Relaxed crystal structures

SrGePN3 (R-3m), relaxed in r2SCAN:
{"group": "R-3m", "cell": {"a": 5.527, "c": 20.964}, "sites": [["Sr", "6c", 0, 0, 0.2114], ["Ge", "6c", 0, 0, 0.058], ["P", "6c", 0, 0, 0.447], ["N", "18h", 0.1646, 0.8354, 0.568]]}

SrGePN3 (Cmc21), relaxed in r2SCAN:
{"group": "Cmc2_1", "cell": {"a": 5.61, "b": 13.632, "c": 4.736}, "sites": [["Sr", "4a", 0, 0.2117, 0.02], ["Ge", "4a", 0.5, 0.0479, 0.4401], ["P", "4a", 0, 0.065, 0.526], ["N", "4a", 0, 0.0387, -0.1393], ["N", "8b", 0.2342, 0.135, 0.4591]]}

SrGePN3 (P21/c), relaxed in r2SCAN:
{"group": "P2_1/c", "cell": {"a": 5.384, "b": 4.807, "c": 12.953, "beta": 88.2}, "sites": [["Sr", "4e", 0.2613, 1.0511, 0.9085], ["Ge", "4e", 0.3181, 1.0398, 0.6077], ["P", "4e", 0.1757, 0.5427, 0.7395], ["N", "4e", 0.0955, 0.202, 0.7249], ["N", "4e", 0.2448, 0.6518, 0.6229], ["N", "4e", 0.3649, 0.5727, 0.8298]]}

SrGePN3 (P21), relaxed in r2SCAN:
{"group": "P2_1", "cell": {"a": 5.173, "b": 4.743, "c": 7.306, "beta": 111.59}, "sites": [["Sr", "2a", 0.7529, 0.74, 0.4864], ["Ge", "2a", 0.4835, 0.763, 0.8541], ["P", "2a", 0.8603, 0.273, 0.8781], ["N", "2a", 0.8712, 0.619, 0.9429], ["N", "2a", 0.5755, 0.1598, 0.9098], ["N", "2a", 0.8326, 0.2348, 0.6571]]}

SrGePN3 (Pnma), relaxed in r2SCAN:
{"group": "Pnma", "cell": {"a": 4.728, "b": 5.611, "c": 13.668}, "sites": [["Sr", "4c", 0.7662, 0.25, 0.0386], ["Ge", "4c", 0.1915, 0.75, 0.2023], ["P", "4c", 0.2738, 0.25, 0.1852], ["N", "4c", 0.6091, 0.25, 0.2114], ["N", "8d", 0.2072, 0.0159, 0.1153]]}

SrGePN3 (Pna21), relaxed in r2SCAN:
{"group": "Pna2_1", "cell": {"a": 5.363, "b": 12.13, "c": 5.016}, "sites": [["Sr", "4a", 0.324, 0.1438, 0.8], ["Ge", "4a", 0.8022, 0.025, 0.7634], ["P", "4a", 0.8767, 0.1824, 0.2818], ["N", "4a", 0.61, 0.2355, 0.1745], ["N", "4a", 0.8886, 0.1638, 0.5993], ["N", "4a", 0.9171, 0.0611, 0.1271]]}

SrGePN3 (C2), relaxed in r2SCAN:
{"group": "C2", "cell": {"a": 12.452, "b": 4.986, "c": 5.344, "beta": 102.34}, "sites": [["Sr", "4c", 0.1066, 0.8, 0.2722], ["Ge", "4c", 0.2296, 0.7634, 0.7998], ["P", "4c", 0.0684, 0.2892, 0.7821], ["N", "2a", 0, 0.1873, 0], ["N", "2b", 0, 0.1748, 0.5], ["N", "4c", 0.0877, 0.6094, 0.7978], ["N", "4c", 0.1919, 0.139, 0.8623]]}

SrGePN3 (I-4), relaxed in r2SCAN:
{"group": "I-4", "cell": {"a": 12.723, "c": 4.967}, "sites": [["Sr", "8g", 0.0591, 0.2537, 0.5694], ["Ge", "8g", 0.2872, 0.1687, 0.5549], ["P", "8g", 0.1336, 0.1049, 0.0678], ["N", "8g", 0.1538, -0.0147, 0.9636], ["N", "8g", 0.2142, 0.1894, 0.9003], ["N", "8g", 0.1669, 0.1151, 0.3796]]}

SrGePN3 (Ama2), relaxed in r2SCAN:
{"group": "Ama2", "cell": {"a": 5.348, "b": 12.377, "c": 4.984}, "sites": [["Sr", "4b", 0.25, 0.1018, 0], ["Ge", "4b", 0.25, 0.2718, 0.4577], ["P", "4b", 0.25, 0.4298, 0.9746], ["N", "4a", 0, 0, 0.3766], ["N", "4b", 0.25, 0.3123, 0.815], ["N", "4b", 0.25, 0.4106, 0.2983]]}

SrGePN3 (P212121), relaxed in r2SCAN:
{"group": "P2_12_12_1", "cell": {"a": 5.17, "b": 12.306, "c": 5.106}, "sites": [["Sr", "4a", 0.555, 0.1501, 0.5058], ["Ge", "4a", 0.0243, 0.0166, 0.5429], ["P", "4a", 0.1253, 0.1783, 0.0515], ["N", "4a", 0.8835, 0.2399, -0.0937], ["N", "4a", 0.0615, 0.1484, 0.3541], ["N", "4a", 0.2115, 0.0704, 0.8723]]}

SrGePN3 (C2/m), relaxed in r2SCAN:
{"group": "C2/m", "cell": {"a": 13.723, "b": 5.582, "c": 5.122, "beta": 81.02}, "sites": [["Sr", "4i", 0.2102, 0, 0.3012], ["Ge", "4i", 0.0448, 0.5, 0.7409], ["P", "4i", 0.0717, 0, 0.8442], ["N", "4i", 0.0475, 0, 0.1765], ["N", "8j", 0.1339, 0.2362, 0.7234]]}

SrGePN3 (Cmc21), relaxed in r2SCAN+rVV10:
{"group": "Cmc2_1", "cell": {"a": 5.599, "b": 13.618, "c": 4.706}, "sites": [["Sr", "4a", 0, 0.2122, 0.02], ["Ge", "4a", 0.5, 0.0478, 0.4408], ["P", "4a", 0, 0.0651, 0.5275], ["N", "4a", 0, 0.0391, 0.8645], ["N", "8b", 0.2344, 0.1351, 0.4599]]}

SrGePN3 (Pna21), relaxed in r2SCAN+rVV10:
{"group": "Pna2_1", "cell": {"a": 5.339, "b": 12.089, "c": 4.993}, "sites": [["Sr", "4a", 0.3227, 0.1435, 0.8], ["Ge", "4a", 0.8003, 0.0236, 0.7657], ["P", "4a", 0.872, 0.1821, 0.2839], ["N", "4a", 0.605, 0.2354, 0.1758], ["N", "4a", 0.883, 0.1636, 0.603], ["N", "4a", 0.9135, 0.0602, 0.1302]]}

CaGePN3 (Pna21), relaxed in r2SCAN:
{"group": "Pna2_1", "cell": {"a": 5.243, "b": 11.942, "c": 4.976}, "sites": [["Ca", "4a", 0.3084, 0.1502, 0.8], ["Ge", "4a", 0.7894, 0.0345, 0.751], ["P", "4a", 0.8919, 0.1836, 0.2609], ["N", "4a", 0.6118, 0.2265, 0.1442], ["N", "4a", 0.912, 0.1708, 0.5805], ["N", "4a", 0.9474, 0.0628, 0.104]]}

CaGePN3 (Cmc21), relaxed in r2SCAN:
{"group": "Cmc2_1", "cell": {"a": 5.556, "b": 12.915, "c": 4.674}, "sites": [["Ca", "4a", 0, 0.2145, 0.02], ["Ge", "4a", 0.5, 0.0484, 0.3987], ["P", "4a", 0, 0.0686, 0.5054], ["N", "4a", 0, 0.0436, -0.1535], ["N", "8b", 0.2351, 0.1408, 0.4258]]}

SrGePN3 (P21), relaxed in r2SCAN:
{"group": "P2_1", "cell": {"a": 8.541, "b": 5.132, "c": 15.766, "beta": 92.88}, "sites": [["Sr", "2a", 0.1543, 0, 0.2543], ["Sr", "2a", 0.2347, 0.9504, 0.7504], ["Sr", "2a", 0.2802, 0.9262, 0.4971], ["Sr", "2a", 0.3247, 0.9232, 0.9871], ["Ge", "2a", 0.0733, 0.4883, 0.0922], ["Ge", "2a", 0.1125, 0.4369, 0.9301], ["Ge", "2a", 0.3577, 0.4873, 0.171], ["Ge", "2a", 0.392, 0.4696, 0.3317], ["P", "2a", 0.0554, 0.424, 0.4], ["P", "2a", 0.0975, 0.4264, 0.594], ["P", "2a", 0.4206, 0.4663, 0.6588], ["P", "2a", 0.445, 0.4795, 0.8469], ["N", "2a", 0.0069, 0.7065, 0.3545], ["N", "2a", 0.0311, 0.4562, 0.4987], ["N", "2a", 0.066, 0.74, 0.8706], ["N", "2a", 0.0698, 0.706, 0.6413], ["N", "2a", 0.2261, 0.3211, 0.3795], ["N", "2a", 0.2814, 0.3437, 0.5954], ["N", "2a", 0.329, 0.3782, 0.9218], ["N", "2a", 0.3544, 0.4261, 0.7549], ["N", "2a", 0.3842, 0.8341, 0.1427], ["N", "2a", 0.415, 0.8158, 0.3572], ["N", "2a", 0.4357, 0.7763, 0.637], ["N", "2a", 0.4776, 0.791, 0.8665]]}

SrGePN3 (P21), relaxed in r2SCAN+rVV10:
{"group": "P2_1", "cell": {"a": 8.501, "b": 5.118, "c": 15.709, "beta": 92.95}, "sites": [["Sr", "2a", 0.1536, 0, 0.2538], ["Sr", "2a", 0.2348, 0.9508, 0.7508], ["Sr", "2a", 0.2807, 0.9221, 0.497], ["Sr", "2a", 0.3244, 0.9212, 0.9874], ["Ge", "2a", 0.0727, 0.487, 0.0921], ["Ge", "2a", 0.1127, 0.4341, 0.9302], ["Ge", "2a", 0.3561, 0.4869, 0.171], ["Ge", "2a", 0.3913, 0.4686, 0.3317], ["P", "2a", 0.0549, 0.4229, 0.4], ["P", "2a", 0.0975, 0.4253, 0.5942], ["P", "2a", 0.4207, 0.4657, 0.6588], ["P", "2a", 0.4456, 0.4795, 0.8469], ["N", "2a", 0.0072, 0.7056, 0.3539], ["N", "2a", 0.0295, 0.4573, 0.4988], ["N", "2a", 0.0666, 0.7377, 0.8703], ["N", "2a", 0.0707, 0.7053, 0.6419], ["N", "2a", 0.2265, 0.3186, 0.3805], ["N", "2a", 0.282, 0.3416, 0.5948], ["N", "2a", 0.3306, 0.3773, 0.9227], ["N", "2a", 0.3532, 0.4256, 0.7551], ["N", "2a", 0.3822, 0.8352, 0.1433], ["N", "2a", 0.4136, 0.816, 0.3564], ["N", "2a", 0.4352, 0.7765, 0.6372], ["N", "2a", 0.4781, 0.7919, 0.8666]]}
